Relaxed structures from a DFT study of the gas-phase protolysis Al(N(CH3)2)3 + HI → Al(N(CH3)2)2I + HN(CH3)2

They can include metastable forms and fragments. Learned potentials proposed many of the starting structures.

A free molecule (1 Al, 4 C, 12 H, 1 I and 2 N atoms, singlet), relaxed in ωB97X-D3(BJ):
20
pbc="F F F"
Al 0.052 -0.489 0.859
C 2.856 -0.037 0.703
H 3.312 0.97 0.647
H 3.566 -0.749 0.239
H 2.76 -0.306 1.766
N 1.563 -0.073 0.043
C 1.658 0.231 -1.373
H 2 1.27 -1.553
H 0.685 0.105 -1.872
H 2.376 -0.443 -1.877
C -2.774 -0.735 0.648
H -2.567 -1.509 1.402
H -3.287 -1.221 -0.205
H -3.483 -0.012 1.095
N -1.547 -0.082 0.229
C -1.786 0.975 -0.738
H -2.511 1.714 -0.346
H -0.858 1.518 -0.969
H -2.197 0.583 -1.689
I 0.182 -1.712 2.991

The products' complex (1 Al, 6 C, 19 H, 1 I and 3 N atoms, singlet), relaxed in ωB97X-D3(BJ):
30
pbc="F F F"
Al -0.15 0.385 0.704
C -1.946 1.883 -0.914
H -2.563 2.612 -0.35
H -0.998 2.381 -1.167
H -2.479 1.674 -1.865
N -1.701 0.671 -0.16
C -2.93 0.033 0.253
H -2.731 -0.864 0.865
H -3.568 0.696 0.872
H -3.543 -0.291 -0.614
C 1.483 1.033 -1.517
H 1.693 2.059 -1.885
H 0.557 0.694 -2.01
H 2.313 0.39 -1.881
N 1.347 0.988 -0.077
C 2.535 1.457 0.601
H 2.394 1.435 1.692
H 2.788 2.499 0.319
H 3.425 0.836 0.362
C -0.27 -2.183 -0.653
H 0.473 -1.768 -1.347
H -0.192 -3.283 -0.659
H -1.266 -1.868 -0.984
N -0.003 -1.64 0.695
C 1.321 -2.063 1.198
H 2.092 -1.632 0.545
H 1.408 -3.161 1.204
H 1.462 -1.671 2.214
I -0.239 0.686 3.216
H -0.711 -1.986 1.34
